Relaxed surfaces of Ni2Ge (P63/mmc)

Miller indices refer to the conventional cell with roughly a = 4.0 Å, c = 5.0 Å. A slab's termination, or an adsorbate's site, needn't be the most stable one. Unless it was free, the lattice is the bulk crystal's, which may come from another functional.

A (0001) slab (8 Ge and 16 Ni atoms), relaxed in RPBE with the first 10 atoms held:
24
Lattice="4.061 0 0 0 7.0338 0 0 0 24.2722" pbc="T T F"
Ni 2.03 1.172 10.85
Ge 0 2.345 10.85
Ni 0 4.689 10.85
Ge 2.03 5.861 10.85
Ni 0 0 12.136
Ni 2.03 3.517 12.136
Ge 2.03 1.172 13.423
Ni 0 2.345 13.423
Ge 0 4.689 13.423
Ni 2.03 5.861 13.423
Ni 0 7.021 7.299
Ge 2.03 1.238 7.819
Ge 0 4.693 8.177
Ni 0 2.321 8.425
Ni 2.03 5.931 8.459
Ni 2.03 3.52 9.49
Ni 0 7.026 9.672
Ni 2.03 3.524 14.6
Ni 0 7.031 14.782
Ni 2.03 1.196 15.847
Ni 0 4.619 15.813
Ge 2.03 5.857 16.095
Ge 0 2.279 16.453
Ni 2.03 3.529 16.973

A (0001) slab with H added as an adsorbate (16 Ge, 1 H and 32 Ni atoms), relaxed in RPBE with the first 34 atoms held:
49
Lattice="4.061 7.0338 0 -4.061 7.0338 0 0 0 24.2722" pbc="T T F"
Ni 0 7.021 6.049
Ni 0 14.055 6.049
Ge -2.03 8.272 6.569
Ge 2.03 8.272 6.569
Ge 0 4.693 6.927
Ge 0 11.727 6.927
Ni 0 2.321 7.175
Ni -2.03 5.931 7.209
Ni 2.03 5.931 7.209
Ni 0 9.355 7.175
Ni -2.03 3.52 8.24
Ni 2.03 3.52 8.24
Ni 0 7.026 8.422
Ni 0 14.06 8.422
Ge 0 2.345 9.6
Ni 0 4.689 9.6
Ge -2.03 5.861 9.6
Ge 2.03 5.861 9.6
Ni -2.03 8.206 9.6
Ni 2.03 8.206 9.6
Ge 0 9.378 9.6
Ni 0 11.723 9.6
Ni 0 0 10.886
Ni -2.03 3.517 10.886
Ni 2.03 3.517 10.886
Ni 0 7.034 10.886
Ni 0 2.345 12.173
Ge 0 4.689 12.173
Ni -2.03 5.861 12.173
Ni 2.03 5.861 12.173
Ge -2.03 8.206 12.173
Ge 2.03 8.206 12.173
Ni 0 9.378 12.173
Ge 0 11.723 12.173
Ni -2.004 3.536 13.351
Ni 1.983 3.557 13.361
Ni -4.046 7.045 13.523
Ni 0.028 6.967 13.512
Ni -1.912 8.239 14.588
Ni 2.014 8.233 14.595
Ni 0.03 11.634 14.573
Ni 0.035 4.663 14.759
Ge -2.053 5.88 14.761
Ge 2.093 5.862 14.843
Ge 0.051 2.222 15.011
Ge 0.065 9.344 15.319
Ni -1.979 10.532 15.739
Ni -1.92 3.544 15.771
H -0.617 4.428 16.244

A (0001) slab with H added as an adsorbate (16 Ge, 1 H and 32 Ni atoms), relaxed in RPBE with the first 34 atoms held:
49
Lattice="4.061 7.0338 0 -4.061 7.0338 0 0 0 24.2722" pbc="T T F"
Ni 0 7.021 6.049
Ni 0 14.055 6.049
Ge -2.03 8.272 6.569
Ge 2.03 8.272 6.569
Ge 0 4.693 6.927
Ge 0 11.727 6.927
Ni 0 2.321 7.175
Ni -2.03 5.931 7.209
Ni 2.03 5.931 7.209
Ni 0 9.355 7.175
Ni -2.03 3.52 8.24
Ni 2.03 3.52 8.24
Ni 0 7.026 8.422
Ni 0 14.06 8.422
Ge 0 2.345 9.6
Ni 0 4.689 9.6
Ge -2.03 5.861 9.6
Ge 2.03 5.861 9.6
Ni -2.03 8.206 9.6
Ni 2.03 8.206 9.6
Ge 0 9.378 9.6
Ni 0 11.723 9.6
Ni 0 0 10.886
Ni -2.03 3.517 10.886
Ni 2.03 3.517 10.886
Ni 0 7.034 10.886
Ni 0 2.345 12.173
Ge 0 4.689 12.173
Ni -2.03 5.861 12.173
Ni 2.03 5.861 12.173
Ge -2.03 8.206 12.173
Ge 2.03 8.206 12.173
Ni 0 9.378 12.173
Ge 0 11.723 12.173
Ni 2.03 3.517 13.342
Ni -2.031 3.517 13.352
Ni 0.01 7.019 13.529
Ni 4.051 7.019 13.529
Ni 0.001 4.608 14.569
Ni -2.031 8.201 14.582
Ni 2.031 8.208 14.61
Ni -0.002 11.642 14.569
Ge -2.031 5.838 14.841
Ge 2.03 5.826 14.873
Ge 0.014 2.278 15.218
Ge -0.014 9.31 15.215
Ni 2.03 10.546 15.721
Ni -2.031 10.517 15.766
H -2.03 10.378 17.256

A (0001) slab (16 Ge and 32 Ni atoms), relaxed in RPBE with the first 34 atoms held:
48
Lattice="4.061 7.0338 0 -4.061 7.0338 0 0 0 24.2722" pbc="T T F"
Ni 0 7.021 6.049
Ni 0 14.055 6.049
Ge -2.03 8.272 6.569
Ge 2.03 8.272 6.569
Ge 0 4.693 6.927
Ge 0 11.727 6.927
Ni 0 2.321 7.175
Ni -2.03 5.931 7.209
Ni 2.03 5.931 7.209
Ni 0 9.355 7.175
Ni -2.03 3.52 8.24
Ni 2.03 3.52 8.24
Ni 0 7.026 8.422
Ni 0 14.06 8.422
Ge 0 2.345 9.6
Ni 0 4.689 9.6
Ge -2.03 5.861 9.6
Ge 2.03 5.861 9.6
Ni -2.03 8.206 9.6
Ni 2.03 8.206 9.6
Ge 0 9.378 9.6
Ni 0 11.723 9.6
Ni 0 0 10.886
Ni -2.03 3.517 10.886
Ni 2.03 3.517 10.886
Ni 0 7.034 10.886
Ni 0 2.345 12.173
Ge 0 4.689 12.173
Ni -2.03 5.861 12.173
Ni 2.03 5.861 12.173
Ge -2.03 8.206 12.173
Ge 2.03 8.206 12.173
Ni 0 9.378 12.173
Ge 0 11.723 12.173
Ni -2.032 3.524 13.351
Ni 2.032 3.524 13.351
Ni 0 7.026 13.534
Ni 0 14.061 13.53
Ni -0.001 4.614 14.565
Ni -2.032 8.228 14.598
Ni 2.029 8.228 14.598
Ni -0.001 11.648 14.564
Ge -2.033 5.855 14.843
Ge 2.03 5.855 14.843
Ge -0.002 2.275 15.21
Ge -0.002 9.307 15.215
Ni -2.031 3.527 15.725
Ni 2.029 3.527 15.723

A (11-20) slab (8 Ge and 16 Ni atoms), relaxed in RPBE with the first 12 atoms held:
24
Lattice="5.1461 0 0 0 7.0338 0 0 0 20.0714" pbc="T T F"
Ni 0 0 9.02
Ni 2.573 0 9.02
Ge 1.287 2.345 9.02
Ni 3.86 2.345 9.02
Ni 1.287 4.689 9.02
Ge 3.86 4.689 9.02
Ni 1.287 1.172 11.051
Ge 3.86 1.172 11.051
Ni 0 3.517 11.051
Ni 2.573 3.517 11.051
Ge 1.287 5.861 11.051
Ni 3.86 5.861 11.051
Ge 3.86 1.374 6.816
Ge 1.287 5.66 6.816
Ni 1.287 1.052 6.982
Ni 3.86 5.982 6.982
Ni 0 3.517 7.161
Ni 2.573 3.517 7.161
Ni 0 0 12.911
Ni 2.573 0 12.911
Ni 3.86 2.465 13.09
Ni 1.287 4.568 13.09
Ge 1.287 2.143 13.256
Ge 3.86 4.891 13.256

A (11-20) slab with H added as an adsorbate (8 Ge, 1 H and 16 Ni atoms), relaxed in RPBE with the first 12 atoms held:
25
Lattice="5.1461 0 0 0 7.0338 0 0 0 20.0714" pbc="T T F"
Ge 3.86 1.374 5.566
Ge 1.287 5.66 5.566
Ni 1.287 1.052 5.732
Ni 3.86 5.982 5.732
Ni 0 3.517 5.911
Ni 2.573 3.517 5.911
Ni 0 0 7.77
Ni 2.573 0 7.77
Ge 1.287 2.345 7.77
Ni 3.86 2.345 7.77
Ni 1.287 4.689 7.77
Ge 3.86 4.689 7.77
Ni 1.287 1.198 9.742
Ni 3.86 5.899 9.726
Ni 0.001 3.552 9.844
Ni 2.572 3.552 9.844
Ge 1.287 5.84 9.808
Ge 3.86 1.251 9.9
Ni 0.021 7.009 11.694
Ni 2.552 7.009 11.694
Ni 3.86 2.504 11.918
Ni 1.287 4.644 11.919
Ge 3.86 4.887 11.916
Ge 1.287 2.194 11.953
H 1.287 6.226 12.609

A (11-20) slab with H added as an adsorbate (8 Ge, 1 H and 16 Ni atoms), relaxed in RPBE with the first 12 atoms held:
25
Lattice="5.1461 0 0 0 7.0338 0 0 0 20.0714" pbc="T T F"
Ge 3.86 1.374 5.566
Ge 1.287 5.66 5.566
Ni 1.287 1.052 5.732
Ni 3.86 5.982 5.732
Ni 0 3.517 5.911
Ni 2.573 3.517 5.911
Ni 0 0 7.77
Ni 2.573 0 7.77
Ge 1.287 2.345 7.77
Ni 3.86 2.345 7.77
Ni 1.287 4.689 7.77
Ge 3.86 4.689 7.77
Ni 1.225 1.143 9.727
Ni 3.921 5.891 9.727
Ni 0 3.517 9.822
Ni 2.573 3.517 9.792
Ge 3.836 1.248 9.887
Ge 1.31 5.786 9.887
Ni 2.573 0 11.632
Ni 0 0 11.75
Ge 1.302 2.127 11.944
Ni 3.861 2.521 11.926
Ni 1.285 4.513 11.926
Ge 3.844 4.907 11.944
H 0 0 13.229

A (11-20) slab (8 Ge and 16 Ni atoms), relaxed in RPBE with the first 12 atoms held:
24
Lattice="5.1461 0 0 0 7.0338 0 0 0 20.0714" pbc="T T F"
Ge 3.86 1.374 5.566
Ge 1.287 5.66 5.566
Ni 1.287 1.052 5.732
Ni 3.86 5.982 5.732
Ni 0 3.517 5.911
Ni 2.573 3.517 5.911
Ni 0 0 7.77
Ni 2.573 0 7.77
Ge 1.287 2.345 7.77
Ni 3.86 2.345 7.77
Ni 1.287 4.689 7.77
Ge 3.86 4.689 7.77
Ni 1.287 1.188 9.736
Ni 3.86 5.844 9.737
Ni 0 3.516 9.802
Ni 2.573 3.516 9.802
Ge 3.86 1.223 9.869
Ge 1.287 5.811 9.867
Ni 0.001 -0.001 11.63
Ni 2.572 -0.001 11.63
Ni 3.86 2.522 11.891
Ni 1.287 4.515 11.89
Ge 1.287 2.113 11.993
Ge 3.86 4.923 11.997

A (0001) slab (12 Ge and 24 Ni atoms), relaxed in r2SCAN with the first 14 atoms held:
36
Lattice="3.9791 0 0 0 6.892 0 0 0 29.0815" pbc="T T F"
Ni 0 0 12.024
Ni 1.99 3.446 12.024
Ge 1.99 1.149 13.282
Ni 0 2.297 13.282
Ge 0 4.595 13.282
Ni 1.99 5.743 13.282
Ni 0 0 14.541
Ni 1.99 3.446 14.541
Ni 1.99 1.149 15.799
Ge 0 2.297 15.799
Ni 0 4.595 15.799
Ge 1.99 5.743 15.799
Ni 0 0 17.058
Ni 1.99 3.446 17.058
Ni 0 6.849 7.305
Ge 1.99 1.192 7.815
Ge 0 4.577 8.156
Ni 0 2.252 8.396
Ni 1.99 5.8 8.475
Ni 1.99 3.439 9.421
Ni 0 6.868 9.612
Ni 1.99 1.156 10.692
Ni 0 4.57 10.71
Ge 0 2.287 10.764
Ge 1.99 5.738 10.824
Ge 1.99 1.159 18.318
Ge 0 4.6 18.258
Ni 0 2.29 18.389
Ni 1.99 5.768 18.371
Ni 1.99 3.47 19.469
Ni 0 0.007 19.661
Ni 0 4.538 20.607
Ni 1.99 1.194 20.686
Ge 1.99 5.761 20.926
Ge 0 2.254 21.266
Ni 1.99 3.489 21.776

A (0001) slab (6 Ge and 12 Ni atoms), relaxed in r2SCAN with the first 6 atoms held:
18
Lattice="3.9791 0 0 -1.9896 3.446 0 0 0 27.8231" pbc="T T F"
Ni 0 0 12.024
Ge 1.99 1.149 13.282
Ni 0 2.297 13.282
Ni 0 0 14.541
Ni 1.99 1.149 15.799
Ge 0 2.297 15.799
Ni 0 0 7.186
Ge 1.99 1.149 7.551
Ni 0 2.297 8.215
Ni 0 0 9.584
Ge 0 2.297 10.581
Ni 1.99 1.149 10.848
Ni 0 0 17.094
Ge 1.99 1.149 18.267
Ni 0 2.297 18.356
Ni 0 0 19.701
Ni 1.99 1.149 20.652
Ge 0 2.297 20.808

A (11-20) slab (12 Ge and 24 Ni atoms), relaxed in r2SCAN with the first 12 atoms held:
36
Lattice="5.0338 0 0 0 6.892 0 0 0 23.9278" pbc="T T F"
Ni 0 0 10.969
Ni 2.517 0 10.969
Ge 1.258 2.297 10.969
Ni 3.775 2.297 10.969
Ni 1.258 4.595 10.969
Ge 3.775 4.595 10.969
Ni 1.258 1.149 12.959
Ge 3.775 1.149 12.959
Ni 0 3.446 12.959
Ni 2.517 3.446 12.959
Ge 1.258 5.743 12.959
Ni 3.775 5.743 12.959
Ge 1.258 2.057 6.814
Ge 3.775 4.835 6.814
Ni 3.775 2.498 6.933
Ni 1.258 4.394 6.933
Ni 0 0 7.183
Ni 2.517 0 7.183
Ge 3.775 1.209 8.889
Ge 1.258 5.683 8.889
Ni 1.258 1.162 9.036
Ni 0 3.446 9.003
Ni 2.517 3.446 9.003
Ni 3.775 5.73 9.036
Ni 0 0 14.925
Ni 2.517 0 14.925
Ni 3.775 2.284 14.892
Ni 1.258 4.608 14.892
Ge 1.258 2.237 15.038
Ge 3.775 4.655 15.038
Ni 0 3.446 16.745
Ni 2.517 3.446 16.745
Ni 1.258 0.948 16.994
Ni 3.775 5.944 16.994
Ge 3.775 1.389 17.113
Ge 1.258 5.503 17.113

A (10-12) slab (12 Ge and 24 Ni atoms), relaxed in r2SCAN with the first 12 atoms held:
36
Lattice="3.9791 0 0 0 8.5346 0 0 0 24.82" pbc="T T F"
Ni 0 0.001 11.055
Ge 1.99 4.268 11.055
Ni 1.99 1.671 11.394
Ni 0 5.938 11.394
Ni 0 3.341 11.733
Ge 1.99 7.608 11.733
Ge 0 1.485 13.088
Ni 1.99 5.753 13.088
Ni 1.99 3.155 13.426
Ni 0 7.423 13.426
Ni 1.99 0.558 13.765
Ge 0 4.825 13.765
Ge 1.99 1.376 7.046
Ni 0 5.59 7.203
Ge 1.99 4.512 7.322
Ni 0 2.893 7.398
Ni 1.99 7.152 7.484
Ni 0 0.389 7.642
Ni 1.99 2.878 9.045
Ge 0 7.059 8.975
Ni 1.99 0.226 9.363
Ni 0 4.412 9.423
Ge 0 1.841 9.667
Ni 1.99 6.13 9.745
Ni 0 2.963 15.076
Ge 1.99 7.252 15.153
Ni 1.99 4.681 15.397
Ni 0 0.333 15.457
Ge 1.99 2.035 15.845
Ni 0 6.216 15.775
Ni 1.99 0.17 17.178
Ni 0 1.941 17.336
Ni 1.99 6.2 17.422
Ge 0 4.581 17.498
Ni 1.99 3.503 17.617
Ge 0 7.718 17.774

A (10-13) slab (28 Ge and 56 Ni atoms), relaxed in r2SCAN with the first 30 atoms held:
84
Lattice="3.9791 0 0 0 22.9969 0 0 0 24.5403" pbc="T T F"
Ni 0 7.988 10.636
Ni 1.99 19.486 10.636
Ni 0 10.604 10.762
Ni 1.99 22.102 10.762
Ni 1.99 1.722 10.887
Ni 0 13.22 10.887
Ge 0 0.689 11.39
Ge 1.99 12.188 11.39
Ni 0 3.306 11.516
Ni 1.99 14.804 11.516
Ge 0 5.922 11.642
Ge 1.99 17.42 11.642
Ni 1.99 4.889 12.144
Ni 0 16.388 12.144
Ni 1.99 7.506 12.27
Ni 0 19.004 12.27
Ni 1.99 10.122 12.396
Ni 0 21.621 12.396
Ge 0 9.089 12.899
Ge 1.99 20.588 12.899
Ni 1.99 0.207 13.024
Ni 0 11.706 13.024
Ge 1.99 2.824 13.15
Ge 0 14.322 13.15
Ni 0 1.791 13.653
Ni 1.99 13.289 13.653
Ni 0 4.407 13.779
Ni 1.99 15.906 13.779
Ni 0 7.024 13.904
Ni 1.99 18.522 13.904
Ni 0 1.279 7.196
Ge 0 3.741 7.225
Ge 1.99 15.398 7.26
Ni 1.99 2.646 7.802
Ni 1.99 5.179 7.817
Ni 0 14.269 7.757
Ni 0 16.746 7.824
Ge 1.99 0.244 7.951
Ge 0 6.831 8.024
Ge 1.99 18.32 8.005
Ni 1.99 7.904 8.088
Ni 0 19.406 8.108
Ge 0 12.055 8.511
Ni 0 9.457 8.596
Ni 1.99 20.931 8.576
Ni 0 22.705 9.124
Ni 1.99 11.134 9.188
Ni 1.99 13.676 9.195
Ni 0 2.276 9.344
Ni 0 4.923 9.416
Ni 1.99 16.42 9.46
Ge 1.99 3.791 9.904
Ge 0 15.293 9.908
Ni 1.99 6.348 10.061
Ge 1.99 9.037 10.088
Ni 0 17.863 10.065
Ge 0 20.597 10.083
Ge 1.99 5.974 14.453
Ni 1.99 8.664 14.48
Ge 0 17.411 14.457
Ni 0 20.145 14.476
Ge 1.99 11.221 14.636
Ge 0 22.715 14.632
Ni 0 10.089 15.125
Ni 1.99 21.588 15.08
Ni 0 12.736 15.196
Ni 1.99 1.335 15.345
Ni 1.99 3.877 15.352
Ni 0 15.303 15.416
Ni 0 5.555 15.945
Ge 0 2.956 16.029
Ni 1.99 17.077 15.964
Ni 0 18.602 16.432
Ni 1.99 7.108 16.453
Ge 0 8.18 16.516
Ge 1.99 19.688 16.536
Ge 1.99 14.767 16.589
Ni 1.99 9.832 16.724
Ni 1.99 12.366 16.738
Ni 0 21.263 16.716
Ni 0 0.742 16.784
Ge 0 11.27 17.315
Ni 0 13.732 17.344
Ge 1.99 22.61 17.28

A (21-30) slab (16 Ge and 32 Ni atoms), relaxed in r2SCAN with the first 20 atoms held:
48
Lattice="5.0338 0 0 0 10.5277 0 0 0 23.9656" pbc="T T F"
Ni 1.258 5.264 10.029
Ge 3.775 5.264 10.029
Ge 1.258 3.008 10.463
Ni 3.775 3.008 10.463
Ni 0 0.752 10.897
Ni 2.517 0.752 10.897
Ni 1.258 9.024 11.332
Ge 3.775 9.024 11.332
Ge 1.258 6.768 11.766
Ni 3.775 6.768 11.766
Ni 0 4.512 12.2
Ni 2.517 4.512 12.2
Ni 1.258 2.256 12.634
Ge 3.775 2.256 12.634
Ge 1.258 0 13.068
Ni 3.775 0 13.068
Ni 0 8.272 13.502
Ni 2.517 8.272 13.502
Ni 1.258 6.016 13.936
Ge 3.775 6.016 13.936
Ni 0.033 10.386 7.292
Ni 2.483 10.386 7.292
Ge 3.775 8.392 7.375
Ni 1.258 8.061 7.482
Ge 1.258 5.737 7.69
Ni 3.775 6.107 7.848
Ge 3.775 1.711 8.196
Ni 2.528 3.824 8.432
Ni 5.022 3.824 8.432
Ni 1.258 1.624 8.604
Ge 1.258 9.79 9.177
Ni 3.775 9.908 9.278
Ni 2.521 7.531 9.64
Ni 5.03 7.531 9.64
Ni 3.775 3.67 14.444
Ge 1.258 3.728 14.455
Ni 0.023 1.45 14.693
Ni 2.494 1.45 14.693
Ni 1.258 9.607 15.348
Ge 3.775 9.92 15.342
Ni 3.775 7.624 15.663
Ni 2.518 5.338 15.93
Ni 5.033 5.338 15.93
Ge 1.258 7.362 15.927
Ni 1.258 3.18 16.685
Ge 1.258 0.905 16.785
Ni 3.775 1.397 16.776
Ge 3.775 3.667 16.969

A (11-24) slab (20 Ge and 40 Ni atoms), relaxed in r2SCAN with the first 24 atoms held:
60
Lattice="6.892 0 0 0 9.4166 0 0 0 23.552" pbc="T T F"
Ni 2.297 0.001 10.181
Ge 4.595 0.001 10.181
Ni 3.446 2.355 10.181
Ge 2.297 4.709 10.181
Ni 4.595 4.709 10.181
Ni 3.446 7.063 10.181
Ni 0 0.674 11.244
Ni 1.149 3.028 11.244
Ge 5.743 3.028 11.244
Ni 0 5.382 11.244
Ge 1.149 7.736 11.244
Ni 5.743 7.736 11.244
Ge 2.297 1.346 12.308
Ni 4.595 1.346 12.308
Ni 3.446 3.7 12.308
Ni 2.297 6.055 12.308
Ge 4.595 6.055 12.308
Ni 3.446 8.409 12.308
Ni 0 2.019 13.371
Ge 1.149 4.373 13.371
Ni 5.743 4.373 13.371
Ni 0 6.727 13.371
Ni 1.149 9.082 13.371
Ge 5.743 9.082 13.371
Ge 5.817 0.393 7.047
Ge 1.075 5.101 7.047
Ni 1.226 0.511 7.237
Ni 6.773 2.686 7.184
Ni 5.666 5.219 7.237
Ni 0.119 7.395 7.184
Ge 4.526 3.301 7.805
Ge 2.366 8.009 7.805
Ni 2.26 3.33 7.982
Ni 4.632 8.038 7.982
Ni 3.606 0.937 8.07
Ni 3.286 5.645 8.07
Ge 1.16 1.721 9.163
Ni 5.712 1.776 9.213
Ni 0.069 4.06 9.169
Ge 5.732 6.429 9.163
Ni 1.18 6.484 9.213
Ni 6.823 8.768 9.169
Ni 2.266 2.598 14.339
Ni 4.626 7.307 14.339
Ni 3.515 0.314 14.383
Ge 4.606 2.653 14.389
Ni 3.377 5.022 14.383
Ge 2.286 7.362 14.389
Ni 0.16 3.437 15.482
Ni 6.732 8.145 15.482
Ni 5.706 1.044 15.57
Ni 1.186 5.752 15.57
Ge 1.08 1.073 15.747
Ge 5.812 5.781 15.747
Ni 4.672 3.863 16.315
Ni 2.22 8.571 16.315
Ni 3.327 1.688 16.368
Ni 3.565 6.396 16.368
Ge 2.371 3.981 16.505
Ge 4.521 8.69 16.505
